Relaxed structures from a DFT study of the reaction H2 → H* + H* (dissociative adsorption) on Ru(0001), with a quarter layer of O in hcp hollows (2×2)

They can include metastable forms and reference structures, such as a clean host or a free molecule. Learned potentials proposed many of the starting structures, and made any amorphous part.

A slab (H2O4Ru64), relaxed in r2SCAN+rVV10 with the first 32 atoms held:
70
Lattice="10.788 0 0 -5.394 9.3427 0 0 0 25" pbc="T T F"
Ru 0 1.557 6
Ru 2.697 1.557 6
Ru 5.394 1.557 6
Ru 8.091 1.557 6
Ru -1.348 3.893 6
Ru 1.349 3.893 6
Ru 4.046 3.893 6
Ru 6.743 3.893 6
Ru -2.697 6.229 6
Ru 0 6.229 6
Ru 2.697 6.229 6
Ru 5.394 6.229 6
Ru -4.045 8.564 6
Ru -1.348 8.564 6
Ru 1.349 8.564 6
Ru 4.046 8.564 6
Ru 1.349 0.779 8.126
Ru 4.045 0.779 8.126
Ru 6.743 0.779 8.126
Ru 9.44 0.779 8.126
Ru 0 3.114 8.126
Ru 2.697 3.114 8.126
Ru 5.394 3.114 8.126
Ru 8.091 3.114 8.126
Ru -1.348 5.45 8.126
Ru 1.349 5.45 8.126
Ru 4.046 5.45 8.126
Ru 6.743 5.45 8.126
Ru -2.697 7.786 8.126
Ru 0 7.786 8.126
Ru 2.697 7.786 8.126
Ru 5.394 7.786 8.126
Ru -0.005 1.556 10.216
Ru 5.388 1.56 10.221
Ru -2.706 6.233 10.217
Ru 2.693 6.232 10.217
Ru 2.69 1.53 10.281
Ru 8.086 1.53 10.28
Ru -1.329 3.909 10.275
Ru 1.321 3.908 10.275
Ru 4.065 3.911 10.282
Ru 6.716 3.908 10.28
Ru -0.005 6.201 10.275
Ru 5.388 6.195 10.272
Ru -4.016 8.586 10.262
Ru -1.376 8.577 10.28
Ru 1.37 8.58 10.281
Ru 4.013 8.581 10.275
Ru 2.692 3.114 12.273
Ru 8.087 3.115 12.274
Ru -0.006 7.787 12.273
Ru 5.381 7.785 12.334
Ru 1.428 0.746 12.369
Ru 3.964 0.735 12.37
Ru 6.816 0.735 12.372
Ru 9.35 0.743 12.366
Ru -0.006 3.21 12.366
Ru 5.39 3.205 12.371
Ru -1.273 5.404 12.367
Ru 1.261 5.404 12.366
Ru 4.114 5.398 12.371
Ru 6.664 5.396 12.366
Ru -2.688 7.877 12.367
Ru 2.683 7.877 12.37
O -0.007 1.571 13.496
O 5.388 1.559 13.504
O -2.696 6.225 13.495
O 2.676 6.222 13.498
H 5.821 8.092 14
H 5.151 7.529 14.053

A slab (H2O4Ru64), relaxed in r2SCAN+rVV10 with the first 32 atoms held:
70
Lattice="10.788 0 0 -5.394 9.3427 0 0 0 25" pbc="T T F"
Ru 0 1.557 6
Ru 2.697 1.557 6
Ru 5.394 1.557 6
Ru 8.091 1.557 6
Ru -1.348 3.893 6
Ru 1.349 3.893 6
Ru 4.046 3.893 6
Ru 6.743 3.893 6
Ru -2.697 6.229 6
Ru 0 6.229 6
Ru 2.697 6.229 6
Ru 5.394 6.229 6
Ru -4.045 8.564 6
Ru -1.348 8.564 6
Ru 1.349 8.564 6
Ru 4.046 8.564 6
Ru 1.349 0.779 8.126
Ru 4.045 0.779 8.126
Ru 6.743 0.779 8.126
Ru 9.44 0.779 8.126
Ru 0 3.114 8.126
Ru 2.697 3.114 8.126
Ru 5.394 3.114 8.126
Ru 8.091 3.114 8.126
Ru -1.348 5.45 8.126
Ru 1.349 5.45 8.126
Ru 4.046 5.45 8.126
Ru 6.743 5.45 8.126
Ru -2.697 7.786 8.126
Ru 0 7.786 8.126
Ru 2.697 7.786 8.126
Ru 5.394 7.786 8.126
Ru -0.005 1.56 10.218
Ru 5.39 1.56 10.218
Ru -2.702 6.231 10.218
Ru 2.692 6.231 10.218
Ru 2.694 1.528 10.278
Ru 8.088 1.528 10.279
Ru -1.326 3.911 10.279
Ru 1.321 3.908 10.279
Ru 4.068 3.91 10.278
Ru 6.715 3.909 10.279
Ru -0.003 6.199 10.279
Ru 5.39 6.199 10.279
Ru -4.022 8.581 10.278
Ru -1.376 8.58 10.279
Ru 1.372 8.582 10.278
Ru 4.018 8.58 10.278
Ru 2.694 3.116 12.275
Ru 8.088 3.116 12.275
Ru -0.002 7.787 12.275
Ru 5.392 7.787 12.275
Ru 1.425 0.735 12.371
Ru 3.963 0.734 12.372
Ru 6.819 0.734 12.372
Ru 9.357 0.733 12.373
Ru -0.003 3.208 12.373
Ru 5.391 3.208 12.372
Ru -1.273 5.406 12.372
Ru 1.265 5.405 12.373
Ru 4.121 5.406 12.372
Ru 6.66 5.405 12.373
Ru -2.699 7.879 12.372
Ru 2.695 7.878 12.371
O -0.004 1.559 13.499
O 5.391 1.559 13.499
O -2.7 6.23 13.5
O 2.693 6.23 13.5
H 2.598 3.343 17.744
H 2.709 2.616 17.842

A slab (H2O4Ru64), relaxed in r2SCAN+rVV10 with the first 32 atoms held:
70
Lattice="10.788 0 0 -5.394 9.3427 0 0 0 25" pbc="T T F"
Ru 0 1.557 6
Ru 2.697 1.557 6
Ru 5.394 1.557 6
Ru 8.091 1.557 6
Ru -1.348 3.893 6
Ru 1.348 3.893 6
Ru 4.045 3.893 6
Ru 6.743 3.893 6
Ru -2.697 6.228 6
Ru 0 6.228 6
Ru 2.697 6.228 6
Ru 5.394 6.228 6
Ru -4.045 8.564 6
Ru -1.348 8.564 6
Ru 1.348 8.564 6
Ru 4.045 8.564 6
Ru 1.348 0.779 8.126
Ru 4.045 0.779 8.126
Ru 6.743 0.779 8.126
Ru 9.44 0.779 8.126
Ru 0 3.114 8.126
Ru 2.697 3.114 8.126
Ru 5.394 3.114 8.126
Ru 8.091 3.114 8.126
Ru -1.348 5.45 8.126
Ru 1.348 5.45 8.126
Ru 4.045 5.45 8.126
Ru 6.743 5.45 8.126
Ru -2.697 7.786 8.126
Ru 0 7.786 8.126
Ru 2.697 7.786 8.126
Ru 5.394 7.786 8.126
Ru -0.004 1.556 10.217
Ru 5.39 1.559 10.221
Ru -2.703 6.232 10.217
Ru 2.696 6.233 10.217
Ru 2.694 1.53 10.281
Ru 8.09 1.53 10.281
Ru -1.325 3.909 10.275
Ru 1.323 3.907 10.275
Ru 4.068 3.909 10.28
Ru 6.718 3.91 10.281
Ru -0.002 6.201 10.275
Ru 5.393 6.196 10.273
Ru -4.018 8.581 10.273
Ru -1.376 8.577 10.281
Ru 1.371 8.579 10.281
Ru 4.009 8.585 10.262
Ru 2.695 3.115 12.273
Ru 8.089 3.114 12.273
Ru -0.001 7.787 12.273
Ru 5.398 7.783 12.334
Ru 1.431 0.743 12.366
Ru 3.965 0.735 12.372
Ru 6.817 0.736 12.37
Ru 9.353 0.746 12.367
Ru -0.001 3.209 12.367
Ru 5.391 3.206 12.372
Ru -1.268 5.404 12.366
Ru 1.266 5.403 12.367
Ru 4.117 5.397 12.366
Ru 6.668 5.397 12.371
Ru -2.688 7.877 12.371
Ru 2.682 7.877 12.368
O -0.002 1.568 13.496
O 5.39 1.559 13.503
O -2.684 6.221 13.498
O 2.686 6.224 13.496
H 4.925 8.045 14.001
H 5.696 7.633 14.056

A slab (H2O4Ru64), relaxed in r2SCAN+rVV10 with the first 32 atoms held:
70
Lattice="10.788 0 0 -5.394 9.3427 0 0 0 25" pbc="T T F"
Ru 0 1.557 6
Ru 2.697 1.557 6
Ru 5.394 1.557 6
Ru 8.091 1.557 6
Ru -1.348 3.893 6
Ru 1.349 3.893 6
Ru 4.046 3.893 6
Ru 6.743 3.893 6
Ru -2.697 6.229 6
Ru 0 6.229 6
Ru 2.697 6.229 6
Ru 5.394 6.229 6
Ru -4.045 8.564 6
Ru -1.348 8.564 6
Ru 1.349 8.564 6
Ru 4.046 8.564 6
Ru 1.349 0.779 8.126
Ru 4.045 0.779 8.126
Ru 6.743 0.779 8.126
Ru 9.44 0.779 8.126
Ru 0 3.114 8.126
Ru 2.697 3.114 8.126
Ru 5.394 3.114 8.126
Ru 8.091 3.114 8.126
Ru -1.348 5.45 8.126
Ru 1.349 5.45 8.126
Ru 4.046 5.45 8.126
Ru 6.743 5.45 8.126
Ru -2.697 7.786 8.126
Ru 0 7.786 8.126
Ru 2.697 7.786 8.126
Ru 5.394 7.786 8.126
Ru -0.004 1.56 10.219
Ru 5.389 1.557 10.224
Ru -2.699 6.233 10.224
Ru 2.694 6.23 10.215
Ru 2.69 1.531 10.273
Ru 8.086 1.529 10.273
Ru -1.327 3.911 10.273
Ru 1.322 3.91 10.266
Ru 4.07 3.91 10.268
Ru 6.717 3.908 10.276
Ru 0 6.201 10.268
Ru 5.39 6.198 10.268
Ru -4.027 8.583 10.273
Ru -1.372 8.578 10.258
Ru 1.372 8.578 10.268
Ru 4.018 8.578 10.266
Ru 2.695 3.13 12.287
Ru 8.089 3.115 12.271
Ru -0.014 7.794 12.263
Ru 5.38 7.779 12.287
Ru 3.995 0.73 12.392
Ru 6.826 0.726 12.364
Ru 9.349 0.733 12.365
Ru 1.396 0.751 12.449
Ru -0.006 3.214 12.365
Ru 5.392 3.208 12.369
Ru -1.262 5.405 12.364
Ru 1.272 5.403 12.365
Ru 4.125 5.404 12.364
Ru 6.66 5.405 12.369
Ru -2.68 7.854 12.392
Ru 2.7 7.873 12.364
H 2.683 1.654 13.429
H -4.137 8.528 13.428
O -0.097 1.613 13.521
O 5.448 1.564 13.504
O -2.675 6.179 13.505
O 2.698 6.228 13.496

A slab (H2O4Ru64), relaxed in r2SCAN+rVV10 with the first 32 atoms held:
70
Lattice="10.788 0 0 -5.394 9.3427 0 0 0 25" pbc="T T F"
Ru 0 1.557 6
Ru 2.697 1.557 6
Ru 5.394 1.557 6
Ru 8.091 1.557 6
Ru -1.348 3.893 6
Ru 1.349 3.893 6
Ru 4.046 3.893 6
Ru 6.743 3.893 6
Ru -2.697 6.229 6
Ru 0 6.229 6
Ru 2.697 6.229 6
Ru 5.394 6.229 6
Ru -4.045 8.564 6
Ru -1.348 8.564 6
Ru 1.349 8.564 6
Ru 4.046 8.564 6
Ru 1.349 0.779 8.126
Ru 4.045 0.779 8.126
Ru 6.743 0.779 8.126
Ru 9.44 0.779 8.126
Ru 0 3.114 8.126
Ru 2.697 3.114 8.126
Ru 5.394 3.114 8.126
Ru 8.091 3.114 8.126
Ru -1.348 5.45 8.126
Ru 1.349 5.45 8.126
Ru 4.046 5.45 8.126
Ru 6.743 5.45 8.126
Ru -2.697 7.786 8.126
Ru 0 7.786 8.126
Ru 2.697 7.786 8.126
Ru 5.394 7.786 8.126
Ru -0.004 1.559 10.217
Ru 5.388 1.561 10.227
Ru -2.698 6.229 10.22
Ru 2.693 6.231 10.217
Ru 2.689 1.531 10.263
Ru 8.086 1.528 10.273
Ru -1.326 3.907 10.269
Ru 1.323 3.907 10.268
Ru 4.064 3.912 10.263
Ru 6.72 3.907 10.268
Ru -0.001 6.201 10.269
Ru 5.389 6.196 10.278
Ru -4.02 8.584 10.277
Ru -1.372 8.577 10.268
Ru 1.371 8.583 10.273
Ru 4.017 8.581 10.265
Ru 2.7 3.112 12.262
Ru 8.083 3.116 12.267
Ru -0.006 7.791 12.267
Ru 5.379 7.794 12.318
Ru 3.97 0.742 12.359
Ru 6.822 0.732 12.369
Ru 9.359 0.73 12.369
Ru 1.421 0.757 12.401
Ru -0.004 3.212 12.362
Ru 5.389 3.198 12.359
Ru -1.262 5.4 12.359
Ru 1.261 5.404 12.362
Ru 4.101 5.399 12.402
Ru 6.682 5.389 12.399
Ru -2.675 7.869 12.399
Ru 2.698 7.878 12.367
H 5.374 6.336 13.43
H -4.146 8.526 13.429
O -0.032 1.605 13.505
O 5.394 1.557 13.496
O -2.634 6.192 13.51
O 2.639 6.232 13.506

A slab (H2O4Ru64), relaxed in r2SCAN+rVV10 with the first 32 atoms held:
70
Lattice="10.788 0 0 -5.394 9.3427 0 0 0 25" pbc="T T F"
Ru 0 1.557 6
Ru 2.697 1.557 6
Ru 5.394 1.557 6
Ru 8.091 1.557 6
Ru -1.348 3.893 6
Ru 1.349 3.893 6
Ru 4.046 3.893 6
Ru 6.743 3.893 6
Ru -2.697 6.229 6
Ru 0 6.229 6
Ru 2.697 6.229 6
Ru 5.394 6.229 6
Ru -4.045 8.564 6
Ru -1.348 8.564 6
Ru 1.349 8.564 6
Ru 4.046 8.564 6
Ru 1.349 0.779 8.126
Ru 4.045 0.779 8.126
Ru 6.743 0.779 8.126
Ru 9.44 0.779 8.126
Ru 0 3.114 8.126
Ru 2.697 3.114 8.126
Ru 5.394 3.114 8.126
Ru 8.091 3.114 8.126
Ru -1.348 5.45 8.126
Ru 1.349 5.45 8.126
Ru 4.046 5.45 8.126
Ru 6.743 5.45 8.126
Ru -2.697 7.786 8.126
Ru 0 7.786 8.126
Ru 2.697 7.786 8.126
Ru 5.394 7.786 8.126
Ru -0.004 1.56 10.216
Ru 5.39 1.563 10.224
Ru -2.703 6.234 10.217
Ru 2.693 6.234 10.217
Ru 5.391 6.18 10.249
Ru 2.691 1.535 10.284
Ru 8.09 1.536 10.283
Ru -1.327 3.911 10.273
Ru 1.323 3.908 10.273
Ru 4.062 3.913 10.275
Ru 6.722 3.912 10.275
Ru -0.002 6.207 10.272
Ru -4.022 8.582 10.272
Ru -1.374 8.584 10.281
Ru 1.369 8.585 10.281
Ru 4.017 8.582 10.271
Ru 2.701 3.127 12.273
Ru 8.082 3.125 12.273
Ru -0.002 7.792 12.274
Ru 5.392 7.833 12.317
Ru 1.429 0.74 12.376
Ru 3.962 0.74 12.371
Ru 6.822 0.739 12.372
Ru 9.354 0.74 12.378
Ru -0.003 3.217 12.36
Ru 5.391 3.204 12.364
Ru -1.265 5.409 12.362
Ru 1.259 5.408 12.362
Ru 4.097 5.396 12.392
Ru 6.687 5.395 12.393
Ru -2.689 7.881 12.37
Ru 2.686 7.88 12.37
H 5.39 6.444 13.391
O -0.003 1.599 13.489
O 5.391 1.562 13.498
O -2.651 6.23 13.503
O 2.645 6.23 13.502
H 5.412 8.319 13.859

A slab (H2O4Ru64), relaxed in r2SCAN+rVV10 with the first 32 atoms held:
70
Lattice="10.788 0 0 -5.394 9.3427 0 0 0 25" pbc="T T F"
Ru 0 1.557 6
Ru 2.697 1.557 6
Ru 5.394 1.557 6
Ru 8.091 1.557 6
Ru -1.348 3.893 6
Ru 1.348 3.893 6
Ru 4.045 3.893 6
Ru 6.743 3.893 6
Ru -2.697 6.228 6
Ru 0 6.228 6
Ru 2.697 6.228 6
Ru 5.394 6.228 6
Ru -4.045 8.564 6
Ru -1.348 8.564 6
Ru 1.348 8.564 6
Ru 4.045 8.564 6
Ru 1.348 0.779 8.126
Ru 4.045 0.779 8.126
Ru 6.743 0.779 8.126
Ru 9.44 0.779 8.126
Ru 0 3.114 8.126
Ru 2.697 3.114 8.126
Ru 5.394 3.114 8.126
Ru 8.091 3.114 8.126
Ru -1.348 5.45 8.126
Ru 1.348 5.45 8.126
Ru 4.045 5.45 8.126
Ru 6.743 5.45 8.126
Ru -2.697 7.786 8.126
Ru 0 7.786 8.126
Ru 2.697 7.786 8.126
Ru 5.394 7.786 8.126
Ru -0.004 1.562 10.22
Ru 5.39 1.558 10.227
Ru -2.701 6.232 10.218
Ru 2.693 6.231 10.218
Ru 2.693 1.533 10.267
Ru 8.09 1.533 10.267
Ru -1.328 3.911 10.268
Ru 1.323 3.909 10.269
Ru 4.069 3.909 10.273
Ru 6.715 3.907 10.273
Ru -0.003 6.202 10.268
Ru 5.391 6.199 10.266
Ru -4.018 8.581 10.277
Ru -1.375 8.575 10.264
Ru 1.372 8.577 10.263
Ru 4.015 8.581 10.277
Ru 2.695 3.111 12.267
Ru 8.088 3.111 12.267
Ru -0.002 7.794 12.262
Ru 5.391 7.772 12.319
Ru 3.974 0.737 12.359
Ru 6.81 0.737 12.359
Ru 1.428 0.76 12.399
Ru 9.356 0.758 12.4
Ru -0.003 3.219 12.359
Ru 5.392 3.21 12.369
Ru -1.269 5.402 12.361
Ru 1.263 5.401 12.361
Ru 4.124 5.409 12.367
Ru 6.659 5.407 12.369
Ru -2.68 7.863 12.402
Ru 2.678 7.862 12.402
H -4.132 8.507 13.427
H 4.122 8.507 13.43
O -0.002 1.635 13.511
O 5.391 1.563 13.495
O -2.674 6.182 13.506
O 2.668 6.181 13.506
